Relaxed structures from a DFT study of these cases:
- an inhibitor layer of (3-aminopropyl)triethoxysilane (bound by APTES + OH* → SiC9H22NO3* + H2O) on amorphous Al2O3 with 7.2 OH per nm²
- a full inhibitor layer of (3-aminopropyl)triethoxysilane (bound by APTES + OH* → SiC9H22NO3* + H2O) on amorphous Al2O3 with 7.2 OH per nm²

They can include metastable forms and reference structures, such as a clean host or a free molecule. Learned potentials proposed many of the starting structures, and made any amorphous part.

A slab (Al36C18H56N2O65Si2), relaxed in r2SCAN+rVV10 with the first 52 atoms held:
179
Lattice="10.3634 0 0 -0.0736 10.699 0 0 0 35" pbc="T T F"
H 0.559 4.656 6
H 9.607 0.713 6.199
H 5.632 10.403 6.731
O 0.467 5.129 6.829
O 9.748 10.666 6.761
H 9.216 6.821 7.071
O 5.081 10.394 7.52
H 5.85 3.325 7.611
H 1.074 0.032 7.696
O 8.667 6.339 7.703
O 9.895 2.857 7.856
O 7.309 9.059 7.923
O 7.394 1.112 8.008
O 5.21 2.731 8.013
O 2.407 3.369 8.13
Al 9.449 4.684 8.081
Al 1.776 5.05 8.104
O 2.843 6.349 8.106
Al 8.641 10.293 8.097
O 1.708 0.529 8.281
Al 1.059 2.227 8.485
Al 5.694 1.061 8.626
O 7.882 4.029 8.639
O 9.609 8.793 8.656
Al 8.473 2.212 8.85
Al 5.698 9.097 8.78
Al 8.071 7.672 8.858
O 3.776 9.044 9.201
Al 3.864 3.176 9.336
O 0.419 4.942 9.326
O 9.387 0.712 9.424
Al 3.141 7.388 9.432
O 4.031 1.361 9.509
O 6.329 7.542 9.528
Al 2.936 10.63 9.5
O 5.972 10.427 9.972
Al 6.879 4.149 10.114
O 0.801 2.328 10.245
O 5.134 4.168 10.174
Al 10.305 8.272 10.16
O 1.593 7.613 10.329
O 9.011 7.104 10.36
O 7.605 2.534 10.503
O 2.728 4.054 10.619
Al 0.226 0.58 10.739
O 4.096 6.629 10.674
Al 0.954 4.024 10.781
O 1.936 10.629 10.955
O 7.274 5.504 11.122
Al 5.875 6.843 11.183
O 9.971 9.604 11.252
Al 4.009 4.947 11.604
Al 8.879 5.925 11.699
Al 5.968 10.146 11.676
O 10.098 4.596 11.971
Al 1.983 7.308 12.041
Al 8.081 1.781 12.068
O 9.837 1.359 12.214
O 6.343 8.411 12.192
O 7.324 0.281 12.406
O 2.481 5.707 12.559
O 5.249 5.921 12.6
Al 2.606 10.478 12.646
O 4.493 10.61 12.618
O 0.333 7.528 12.745
O 2.825 8.591 12.886
Al 10.087 9.218 12.902
O 4.368 3.589 13.005
O 7.521 3.007 13.178
O 2.334 1.476 13.325
O 8.672 5.98 13.506
O 0.954 10.231 13.553
Al 0.464 1.266 13.714
Al 5.954 3.296 13.815
Al 7.093 8.574 13.832
Al 9.798 4.445 13.851
O 8.854 8.692 14.021
Al 3.449 2.502 14.191
Al 5.119 0.075 14.343
O 0.243 2.943 14.344
Al 2.3 5.501 14.282
Al 5.194 6.155 14.291
Al 10.011 7.161 14.511
O 5.12 1.843 14.631
O 0.607 5.637 14.597
Al 2.915 8.404 14.66
O 6.536 7.176 14.754
O 6.604 10.033 14.767
O 2.554 3.897 14.922
O 6.072 4.73 14.936
O 3.56 6.675 14.853
O 9.551 0.838 14.992
H 1.614 3.533 14.99
Al 7.685 5.665 15.065
O 3.799 9.808 15.117
O 8.696 4.204 15.33
N 1.179 8.162 15.467
Al 8.131 0.001 15.622
H 0.835 9.118 15.573
Al 9.29 2.545 15.719
H 2.832 0.564 15.912
O 8.857 6.806 15.954
N 2.798 1.569 16.103
O 7.677 1.654 16.262
H 1.825 1.807 16.334
H 6.796 2.029 16.326
H 8.543 7.653 16.339
O 8.352 9.469 16.814
H 0.652 6.729 16.95
C 1.319 7.588 16.855
H 4.073 3.868 16.966
H 2.333 7.208 17.018
O 10.32 2.527 17.145
H 4.597 1.442 17.175
H 5.422 6.282 17.237
C 3.576 1.804 17.338
H 4.514 8.628 17.379
H 6.275 8.594 17.502
H 0.187 9.26 17.547
H -0.008 3.338 17.655
C 3.588 3.27 17.742
H 8.499 9.667 17.749
H 2.55 3.62 17.781
C 0.971 8.604 17.934
C 5.35 8.296 18
H 1.844 9.235 18.138
H 3.157 1.213 18.163
C 5.315 6.801 18.198
H 6.697 0.28 18.805
O 4.063 6.418 18.774
H 6.147 6.479 18.84
H 10.069 7.181 18.911
H 7.992 1.471 18.987
H 5.381 3.39 18.967
H 5.287 8.807 18.964
C 4.297 3.502 19.081
C 0.48 7.905 19.203
C 7.283 0.846 19.533
H 1.457 0.289 19.589
H 1.284 7.306 19.645
O 8.84 9.787 19.73
H 4 2.735 19.81
Si 3.911 5.164 19.813
H 1.589 3.347 19.984
H 6.605 1.49 20.096
H 3.875 0.035 20.205
O 2.329 5.271 20.216
H 3.028 9.143 20.151
H 0.454 4.58 20.534
Si 10.037 8.957 20.488
C 7.931 10.613 20.475
C 1.757 0.073 20.623
C 1.48 4.216 20.646
C 3.041 10.102 20.673
H 5.264 7.401 21.027
H 7.226 9.963 21.006
O 4.925 5.355 21.079
H 8.566 0.484 21.225
H 1.789 1.03 21.152
O 0.7 9.968 21.272
O 9.327 8.057 21.652
H 3.332 9.924 21.71
C 5.166 6.589 21.757
H 0.64 6.858 21.949
C 1.746 3.822 22.085
H 2.762 3.436 22.205
H 6.131 6.484 22.259
H 3.121 7.08 22.255
H 1.042 3.049 22.404
C 10.085 7.163 22.469
H 9.477 6.262 22.605
H 1.634 4.685 22.744
C 4.075 6.911 22.757
H 4.334 7.814 23.315
H 3.952 6.09 23.465
H 0.665 8.684 23.66
C 0.058 7.79 23.804
H 9.508 8.072 24.33
H 0.612 7.084 24.426
